Relaxed structures from a DFT study of cyclo[CH(SiH2)CHCHCHCH] adsorbed on Ni/Si-terminated NiSi(010) (axes b < a < c)

They can include metastable forms and reference structures, such as a clean host or a free molecule. Learned potentials proposed many of the starting structures, and made any amorphous part.

A slab (C5H7Ni40Si41), relaxed in rev-vdW-DF2 with the first 32 atoms held:
93
Lattice="11.2008 0 0 -5.6004 10.3126 0 0 0 22.5" pbc="T T F"
Ni 1.742 0.04 6
Ni 7.342 0.04 6
Si -0.473 0.931 6
Si 5.128 0.931 6
Ni 1.058 2.618 6
Ni 6.659 2.618 6
Si 3.273 3.509 6
Si 8.873 3.509 6
Ni 1.742 5.196 6
Ni 7.343 5.196 6
Si -0.473 6.087 6
Si 5.128 6.087 6
Ni 1.058 7.774 6
Ni 6.659 7.774 6
Si -2.328 8.666 6
Si 3.273 8.666 6
Si 2.328 1.647 7.682
Si 7.928 1.647 7.682
Ni -1.058 2.538 7.682
Ni 4.542 2.538 7.682
Si 0.473 4.225 7.682
Si 6.073 4.225 7.682
Ni -1.742 5.117 7.682
Ni 3.858 5.117 7.682
Si -3.273 6.803 7.682
Si 2.328 6.803 7.682
Ni -1.058 7.695 7.682
Ni 4.542 7.695 7.682
Si 0.473 9.382 7.682
Si 6.073 9.382 7.682
Ni -1.742 10.273 7.682
Ni 3.858 10.273 7.682
Si -0.436 0.926 9.316
Ni 1.057 2.633 9.341
Si 3.238 3.527 9.325
Si 8.851 3.527 9.328
Ni 7.353 5.212 9.333
Si 5.165 6.1 9.322
Ni 1.04 7.787 9.344
Si 3.25 8.674 9.334
Ni 1.77 0.035 9.36
Ni 7.331 0.038 9.37
Si 5.135 0.917 9.362
Ni 6.649 2.638 9.362
Ni 1.715 5.228 9.391
Si -0.492 6.104 9.363
Ni 6.693 7.786 9.412
Si -2.298 8.653 9.378
Ni 3.857 5.156 10.944
Si 2.35 1.64 11.021
Si 7.945 1.639 10.993
Ni -1.07 2.526 10.951
Ni 4.527 2.571 10.977
Si 0.434 4.213 11.032
Si 6.049 4.286 11.04
Ni 4.562 7.722 10.982
Si 6.06 9.417 11.03
Ni 3.884 10.29 10.98
Ni -1.743 5.083 11.055
Si -3.248 6.735 11.074
Si 2.33 6.883 11.053
Ni -1.093 7.651 11.126
Si 0.469 9.298 11.088
Ni -1.72 10.264 11.065
Ni 7.357 0.093 12.534
Ni 1.06 2.649 12.546
Ni 6.659 2.662 12.506
Ni 1.767 5.238 12.459
Ni 1.699 0.099 12.562
Si 5.212 0.973 12.594
Si 8.79 3.432 12.616
Si 3.2 3.506 12.621
Si 5.084 6.1 12.649
Ni 6.696 7.784 12.59
Si 3.259 8.694 12.642
Si -0.446 0.943 12.685
Si -0.389 6.042 12.712
Ni 7.251 5.186 12.761
Ni 1.121 7.823 12.786
Si -2.314 8.783 12.771
H 7.508 5.128 14.412
Si 7.514 6.742 14.467
C -1.472 8.572 14.522
C -0.746 6.265 14.589
C 0.036 8.512 14.61
C 0.461 7.191 14.736
H 0.629 9.375 14.912
C -1.916 7.172 15.024
H -0.673 5.32 15.145
H 1.418 6.866 15.148
H -1.881 9.388 15.142
H 6.583 6.98 15.615
H -1.931 7.18 16.134

A slab (C5H7Ni40Si41), relaxed in rev-vdW-DF2 with the first 32 atoms held:
93
Lattice="11.2008 0 0 -5.6004 10.3126 0 0 0 22.5" pbc="T T F"
Ni 1.742 0.04 6
Ni 7.342 0.04 6
Si -0.473 0.931 6
Si 5.128 0.931 6
Ni 1.058 2.618 6
Ni 6.659 2.618 6
Si 3.273 3.509 6
Si 8.873 3.509 6
Ni 1.742 5.196 6
Ni 7.343 5.196 6
Si -0.473 6.087 6
Si 5.128 6.087 6
Ni 1.058 7.774 6
Ni 6.659 7.774 6
Si -2.328 8.666 6
Si 3.273 8.666 6
Si 2.328 1.647 7.682
Si 7.928 1.647 7.682
Ni -1.058 2.538 7.682
Ni 4.542 2.538 7.682
Si 0.473 4.225 7.682
Si 6.073 4.225 7.682
Ni -1.742 5.117 7.682
Ni 3.858 5.117 7.682
Si -3.273 6.803 7.682
Si 2.328 6.803 7.682
Ni -1.058 7.695 7.682
Ni 4.542 7.695 7.682
Si 0.473 9.382 7.682
Si 6.073 9.382 7.682
Ni -1.742 10.273 7.682
Ni 3.858 10.273 7.682
Ni 7.374 0.042 9.339
Si 5.177 0.944 9.314
Ni 1.042 2.618 9.347
Si 3.272 3.518 9.342
Ni 1.754 5.202 9.342
Si -0.445 6.11 9.326
Si 5.141 6.089 9.338
Ni 6.637 7.795 9.344
Si -2.372 8.679 9.325
Si 3.284 8.655 9.35
Ni 1.721 0.052 9.397
Si -0.476 0.9 9.358
Ni 6.67 2.63 9.369
Si 8.851 3.503 9.351
Ni 7.332 5.221 9.401
Ni 1.077 7.805 9.383
Ni -1.087 7.745 10.945
Ni 3.907 0.002 10.956
Si 2.366 1.675 10.999
Ni -1.087 2.501 11.012
Ni 4.543 2.534 11.011
Si 0.401 4.219 10.976
Ni 3.891 5.111 11.03
Ni -1.757 5.16 10.95
Si 2.349 6.764 11.017
Ni 4.544 7.656 11.039
Si 7.945 1.557 11.066
Si 6.049 4.209 11.05
Si -3.28 6.915 11.079
Si 6.073 9.319 11.122
Si 0.506 9.452 11.058
Ni 3.887 10.194 11.056
Ni 0.954 7.772 12.439
Ni 1.78 0.137 12.521
Ni 1.071 2.688 12.509
Ni 1.685 5.197 12.505
Ni 7.376 5.252 12.469
Ni 6.689 2.639 12.558
Si 3.184 3.503 12.642
Si 8.82 3.52 12.606
Si -0.451 6.037 12.613
Si -2.285 8.756 12.638
Si 5.215 0.906 12.673
Si -0.395 0.989 12.668
Si 5.249 6.111 12.671
Si 3.114 8.423 12.691
Ni 7.421 0.025 12.787
Ni 6.78 7.907 12.849
H 7.809 0.19 14.376
C 3.738 7.825 14.431
Si 9.417 0.41 14.463
C 4.721 6.624 14.45
C 6.062 7.262 14.765
C 5.945 8.637 14.903
H 2.81 7.59 14.975
H 4.427 5.81 15.131
H 6.926 6.676 15.085
C 4.486 9.021 15.071
H -4.45 9.272 15.273
H 9.413 1.374 15.615
H 4.318 9.024 16.171

A slab (C5H7Ni40Si41), relaxed in rev-vdW-DF2 with the first 32 atoms held:
93
Lattice="11.2008 0 0 -5.6004 10.3126 0 0 0 22.5" pbc="T T F"
Ni 1.742 0.04 6
Ni 7.342 0.04 6
Si -0.473 0.931 6
Si 5.128 0.931 6
Ni 1.058 2.618 6
Ni 6.659 2.618 6
Si 3.273 3.509 6
Si 8.873 3.509 6
Ni 1.742 5.196 6
Ni 7.343 5.196 6
Si -0.473 6.087 6
Si 5.128 6.087 6
Ni 1.058 7.774 6
Ni 6.659 7.774 6
Si -2.328 8.666 6
Si 3.273 8.666 6
Si 2.328 1.647 7.682
Si 7.928 1.647 7.682
Ni -1.058 2.538 7.682
Ni 4.542 2.538 7.682
Si 0.473 4.225 7.682
Si 6.073 4.225 7.682
Ni -1.742 5.117 7.682
Ni 3.858 5.117 7.682
Si -3.273 6.803 7.682
Si 2.328 6.803 7.682
Ni -1.058 7.695 7.682
Ni 4.542 7.695 7.682
Si 0.473 9.382 7.682
Si 6.073 9.382 7.682
Ni -1.742 10.273 7.682
Ni 3.858 10.273 7.682
Ni 1.711 0.066 9.335
Ni 7.38 0.056 9.329
Si 5.168 0.965 9.306
Si 3.25 3.527 9.326
Si -0.417 6.069 9.316
Si 5.14 6.078 9.335
Si -2.394 8.686 9.276
Si 10.689 0.931 9.392
Ni 1.035 2.643 9.38
Ni 6.681 2.632 9.395
Si 8.875 3.481 9.364
Ni 1.756 5.208 9.36
Ni 7.344 5.182 9.383
Ni 1.096 7.793 9.424
Ni 6.633 7.782 9.351
Si 3.292 8.672 9.362
Ni -1.074 7.724 10.843
Ni -1.74 10.306 10.909
Si 2.303 1.62 11.002
Ni 4.508 2.565 10.981
Ni -1.714 5.103 10.963
Ni 3.903 5.123 11.038
Si -3.198 6.816 10.96
Ni 4.547 7.665 11.026
Si 6.06 9.373 11.043
Si 0.43 9.488 10.966
Si 7.919 1.542 11.116
Ni -1.07 2.528 11.073
Si 6.061 4.228 11.083
Si 0.489 4.283 11.137
Si 2.34 6.722 11.093
Ni 3.86 10.221 11.164
Ni 0.891 7.844 12.417
Si 3.064 3.539 12.481
Ni 7.403 5.278 12.517
Ni 6.793 7.83 12.499
Ni 1.803 0.05 12.559
Si 5.05 0.949 12.646
Ni 1.045 2.626 12.562
Ni 6.615 2.606 12.559
Si 8.748 3.482 12.63
Si -0.528 6.115 12.643
Si -2.282 8.655 12.598
Si -0.347 0.88 12.707
Si 5.263 6.157 12.697
Si 3.182 8.53 12.666
Ni 1.587 10.275 12.791
Ni 1.698 5.346 12.905
C 4.288 6.374 14.366
C 3.634 7.792 14.415
Si 1.008 8.825 14.485
H 1.814 10.241 14.501
C 3.143 5.44 14.64
H 3.317 4.399 14.921
H 4.301 8.52 14.905
C 1.997 6.128 15.004
H 5.044 6.264 15.168
C 2.3 7.604 15.186
H -0.148 9.049 15.409
H 1.138 5.657 15.485
H 2.438 7.775 16.273

A slab (C5H7Ni40Si41), relaxed in rev-vdW-DF2 with the first 32 atoms held:
93
Lattice="11.2008 0 0 -5.6004 10.3126 0 0 0 22.5" pbc="T T F"
Ni 1.742 0.04 6
Ni 7.342 0.04 6
Si -0.473 0.931 6
Si 5.128 0.931 6
Ni 1.058 2.618 6
Ni 6.659 2.618 6
Si 3.273 3.509 6
Si 8.873 3.509 6
Ni 1.742 5.196 6
Ni 7.343 5.196 6
Si -0.473 6.087 6
Si 5.128 6.087 6
Ni 1.058 7.774 6
Ni 6.659 7.774 6
Si -2.328 8.666 6
Si 3.273 8.666 6
Si 2.328 1.647 7.682
Si 7.928 1.647 7.682
Ni -1.058 2.538 7.682
Ni 4.542 2.538 7.682
Si 0.473 4.225 7.682
Si 6.073 4.225 7.682
Ni -1.742 5.117 7.682
Ni 3.858 5.117 7.682
Si -3.273 6.803 7.682
Si 2.328 6.803 7.682
Ni -1.058 7.695 7.682
Ni 4.542 7.695 7.682
Si 0.473 9.382 7.682
Si 6.073 9.382 7.682
Ni -1.742 10.273 7.682
Ni 3.858 10.273 7.682
Ni 1.782 0.046 9.347
Si -0.414 0.956 9.288
Si 8.841 3.526 9.312
Ni 7.34 5.207 9.348
Si -0.466 6.104 9.34
Si 5.161 6.055 9.34
Si 3.205 8.658 9.294
Ni 7.316 0.051 9.362
Si 5.118 0.933 9.372
Ni 6.631 2.639 9.385
Ni 1.084 2.652 9.358
Si 3.299 3.513 9.388
Ni 1.744 5.219 9.401
Ni 1.032 7.789 9.353
Ni 6.683 7.771 9.376
Si -2.312 8.652 9.367
Ni -1.072 2.547 10.931
Ni 4.523 7.686 10.884
Si 6.005 9.404 10.936
Ni 3.875 10.28 10.868
Si 2.367 1.636 11.032
Si 7.96 1.65 10.977
Si 0.433 4.242 11.043
Ni -1.737 5.104 10.968
Ni 3.882 5.136 11.038
Ni 4.53 2.521 11.137
Si 6.091 4.242 11.112
Si -3.26 6.768 11.085
Si 2.309 6.871 11.094
Ni -1.081 7.682 11.091
Si 0.496 9.314 11.093
Ni -1.71 10.251 11.065
Ni 1.605 0.099 12.482
Ni 7.495 0.065 12.49
Ni 1.008 2.625 12.519
Ni 6.679 2.578 12.543
Ni 1.759 5.241 12.527
Ni 6.583 7.871 12.467
Si 10.67 0.914 12.63
Si 8.785 3.421 12.609
Si -0.346 6.093 12.649
Si 5.181 6.118 12.645
Si 3.368 8.647 12.617
Si 5.256 0.789 12.747
Si 3.14 3.491 12.672
Ni 7.366 5.248 12.743
Si -2.466 8.732 12.677
Ni 1.141 7.881 12.873
H 7.965 5.918 14.324
C -0.625 10.052 14.394
Si -1.688 5.999 14.538
C -1.748 8.976 14.452
C 0.643 9.243 14.559
H 1.577 9.738 14.843
C 0.366 7.914 14.898
H -2.616 9.344 15.023
H 4.888 0.46 15.23
C -1.126 7.738 15.152
H 1.098 7.27 15.393
H -1.392 4.964 15.577
H -1.286 7.805 16.247

A slab (C5H7Ni40Si41), relaxed in rev-vdW-DF2 with the first 32 atoms held:
93
Lattice="11.2008 0 0 -5.6004 10.3126 0 0 0 22.5" pbc="T T F"
Ni 1.742 0.04 6
Ni 7.342 0.04 6
Si -0.473 0.931 6
Si 5.128 0.931 6
Ni 1.058 2.618 6
Ni 6.659 2.618 6
Si 3.273 3.509 6
Si 8.873 3.509 6
Ni 1.742 5.196 6
Ni 7.343 5.196 6
Si -0.473 6.087 6
Si 5.128 6.087 6
Ni 1.058 7.774 6
Ni 6.659 7.774 6
Si -2.328 8.666 6
Si 3.273 8.666 6
Si 2.328 1.647 7.682
Si 7.928 1.647 7.682
Ni -1.058 2.538 7.682
Ni 4.542 2.538 7.682
Si 0.473 4.225 7.682
Si 6.073 4.225 7.682
Ni -1.742 5.117 7.682
Ni 3.858 5.117 7.682
Si -3.273 6.803 7.682
Si 2.328 6.803 7.682
Ni -1.058 7.695 7.682
Ni 4.542 7.695 7.682
Si 0.473 9.382 7.682
Si 6.073 9.382 7.682
Ni -1.742 10.273 7.682
Ni 3.858 10.273 7.682
Ni 1.749 0.046 9.34
Ni 7.366 0.024 9.332
Si -0.431 0.932 9.325
Si 5.144 0.914 9.341
Si 3.258 3.513 9.326
Si 8.836 3.529 9.324
Ni 1.752 5.214 9.336
Si -0.438 6.103 9.321
Si 5.131 6.117 9.345
Si -2.341 8.688 9.322
Ni 1.079 2.644 9.439
Ni 6.646 2.628 9.359
Ni 7.319 5.222 9.391
Ni 1.081 7.783 9.37
Ni 6.645 7.807 9.385
Si 3.288 8.613 9.383
Ni -1.058 2.572 10.949
Ni 3.885 10.25 10.948
Si 7.987 1.632 10.976
Ni 4.525 2.512 10.977
Ni 3.856 5.117 10.985
Ni -1.739 5.165 10.954
Si -3.259 6.851 11.024
Ni -1.076 7.722 10.964
Si 0.498 9.377 11.021
Ni -1.711 10.236 11.048
Si 2.359 1.548 11.05
Si 6.008 4.233 11.056
Si 0.445 4.343 11.059
Si 2.293 6.723 11.118
Ni 4.514 7.653 11.146
Si 6.092 9.399 11.114
Ni 0.989 2.629 12.454
Ni 6.709 2.639 12.491
Si 3.146 3.549 12.513
Ni 7.36 5.249 12.497
Ni 7.402 0.093 12.557
Si 5.281 0.905 12.591
Si 10.683 0.921 12.639
Si 8.807 3.513 12.583
Ni 1.026 7.83 12.573
Ni 6.655 7.776 12.6
Si -0.541 6.157 12.675
Si -2.418 8.621 12.694
Si 3.2 8.68 12.662
Ni 1.702 0.121 12.807
Si 5.165 5.982 12.793
Ni 1.573 5.228 12.854
C 3.9 3.732 14.275
C 4.204 5.262 14.353
H 2.295 0.633 14.525
Si 1.551 2.018 14.549
H 4.764 3.09 14.486
C 2.805 5.799 14.565
H 2.608 6.861 14.722
C 1.933 4.796 14.978
C 2.668 3.477 15.163
H 4.833 5.503 15.236
H 0.962 4.994 15.437
H 0.473 1.831 15.57
H 2.921 3.347 16.236
